Relaxed structures from a DFT study of Fe on Si's site in SiC (P63mc); 4H polytype, on the hexagonal site of Si

They can include metastable forms, forms that only their symmetry keeps from distorting, and reference structures, such as a clean host or a free molecule. Many lattices were held, and may come from another functional. Learned potentials proposed many of the starting structures, and made any amorphous part.

A supercell with the defect (80 C, 1 Fe and 79 Si atoms, charge -1, net moment 5 μB), relaxed in HSE06:
160
Lattice="-6.1558 10.6622 0 7.6948 -2.6655 -10.0772 -12.3116 -5.3311 0" pbc="T T T"
Si -4.611 2.668 -10.07
Si -1.545 2.669 -10.069
Si -3.077 5.323 -10.07
C -6.156 -5.33 -8.189
C -3.077 -5.331 -8.19
C -7.694 -2.666 -8.188
C -4.616 -2.663 -8.189
C -1.539 -2.665 -8.189
C 1.539 -2.664 -8.187
C 4.616 -2.665 -8.191
C -9.234 0 -8.188
C -6.16 0.001 -8.192
C -3.076 0.003 -8.193
C 0.001 0.001 -8.186
C 3.075 0.001 -8.192
C -10.774 2.666 -8.188
C -7.697 2.663 -8.192
C -4.627 2.66 -8.172
C -1.527 2.661 -8.171
C 1.541 2.665 -8.186
C -6.153 5.332 -8.193
C -3.077 5.343 -8.171
C 0 5.332 -8.188
Si -4.617 -6.219 -7.555
Si -6.155 -3.553 -7.554
Si -3.078 -3.554 -7.555
Si -0.001 -3.555 -7.559
Si -7.695 -0.889 -7.558
Si -4.617 -0.882 -7.564
Si -1.541 -0.887 -7.559
Si 1.537 -0.889 -7.558
Si 4.612 -0.89 -7.563
Si -9.235 1.778 -7.558
Si -6.16 1.775 -7.553
Si -3.078 1.78 -7.557
Si 0.002 1.776 -7.55
Si 3.078 1.777 -7.557
Si -7.69 4.44 -7.564
Si -4.615 4.441 -7.557
Si -1.54 4.443 -7.556
Si 1.537 4.443 -7.558
Si -3.079 7.111 -7.551
Si -0.002 7.109 -7.558
C -7.707 -6.225 -5.679
C -9.234 -3.555 -5.662
C -6.157 -3.554 -5.664
C -3.079 -3.554 -5.664
C -10.774 -0.889 -5.661
C -7.696 -0.889 -5.662
C -4.618 -0.877 -5.68
C -1.542 -0.888 -5.663
C 1.534 -0.889 -5.663
C -12.314 1.778 -5.662
C -9.236 1.777 -5.662
C -6.16 1.775 -5.659
C -3.077 1.779 -5.66
C 0.002 1.776 -5.655
C -10.774 4.443 -5.664
C -7.686 4.437 -5.68
C -4.616 4.442 -5.661
C -1.538 4.444 -5.659
C -6.158 7.107 -5.663
C -3.081 7.11 -5.657
Si -6.166 -5.335 -5.034
Si -10.77 -2.666 -5.036
Si -7.691 -2.667 -5.035
Si -4.617 -2.653 -5.035
Si -1.543 -2.667 -5.037
Si -12.311 0.003 -5.038
Si -9.233 0.002 -5.038
Si -6.155 0.001 -5.038
Si -3.08 0.003 -5.038
Si -0.003 -0.001 -5.036
Si 3.076 -0.002 -5.039
Si -10.773 2.672 -5.036
Si -7.694 2.668 -5.037
Si -4.618 2.666 -5.04
Si -1.537 2.668 -5.038
Si -9.224 5.327 -5.035
Si -6.155 5.329 -5.039
Si -3.078 5.332 -5.038
Si -4.62 7.997 -5.037
Si -1.542 7.999 -5.037
C -4.616 -2.555 -3.189
C -12.41 5.274 -3.188
C -9.137 5.277 -3.188
C -9.256 -5.331 -3.149
C -10.773 -2.666 -3.147
C -7.696 -2.667 -3.148
C -12.308 0 -3.148
C -9.234 -0.001 -3.148
C -6.164 0.01 -3.148
C -3.069 0.017 -3.149
C -0.007 -0.001 -3.147
C -13.86 2.647 -3.148
C -10.773 2.666 -3.148
C -7.689 2.653 -3.148
C -4.616 2.665 -3.149
C -1.535 2.671 -3.147
C -6.136 5.331 -3.149
C -3.074 5.326 -3.148
C -7.695 7.996 -3.149
C -4.62 7.995 -3.148
Si -7.698 -4.454 -2.527
Si -10.78 -4.444 -2.521
Si -12.308 -1.773 -2.52
Si -9.229 -1.779 -2.52
Si -6.146 -1.773 -2.525
Si -3.085 -1.769 -2.527
Si -13.851 0.883 -2.52
Si -10.77 0.894 -2.521
Si -7.693 0.889 -2.52
Si -4.617 0.888 -2.523
Si -1.539 0.895 -2.52
Si -15.391 3.553 -2.523
Si -12.322 3.558 -2.526
Si -9.224 3.56 -2.525
Si -6.155 3.555 -2.523
Si -3.077 3.552 -2.521
Fe -10.773 6.22 -2.518
Si -7.691 6.209 -2.526
Si -4.609 6.218 -2.521
Si -6.161 8.883 -2.52
C -10.774 -4.443 -0.623
C -12.31 -1.776 -0.623
C -9.232 -1.777 -0.623
C -6.152 -1.775 -0.624
C -13.849 0.887 -0.623
C -10.771 0.889 -0.623
C -7.693 0.889 -0.622
C -4.616 0.889 -0.624
C -1.538 0.89 -0.622
C -15.39 3.553 -0.626
C -12.313 3.554 -0.624
C -9.23 3.555 -0.623
C -6.155 3.555 -0.624
C -3.077 3.554 -0.623
C -13.852 6.217 -0.624
C -7.691 6.218 -0.622
C -4.614 6.219 -0.622
C -9.233 8.887 -0.624
C -6.155 8.885 -0.622
C -10.771 6.22 -0.509
Si -10.771 -2.666 -0.002
Si -7.689 -2.668 -0.008
Si -12.31 0.001 -0.002
Si -9.233 0 -0.003
Si -6.156 -0.004 -0.003
Si -3.079 -0.005 -0.004
Si -0.001 -0.001 -0.002
Si -13.85 2.667 -0.005
Si -10.772 2.671 -0.008
Si -7.698 2.667 -0.003
Si -4.619 2.664 -0.004
Si -1.538 2.665 -0.001
Si -15.387 5.33 -0.005
Si -6.158 5.331 -0.003
Si -3.077 5.33 -0.001
Si -7.699 7.994 -0.006
Si -4.617 7.996 -0.003
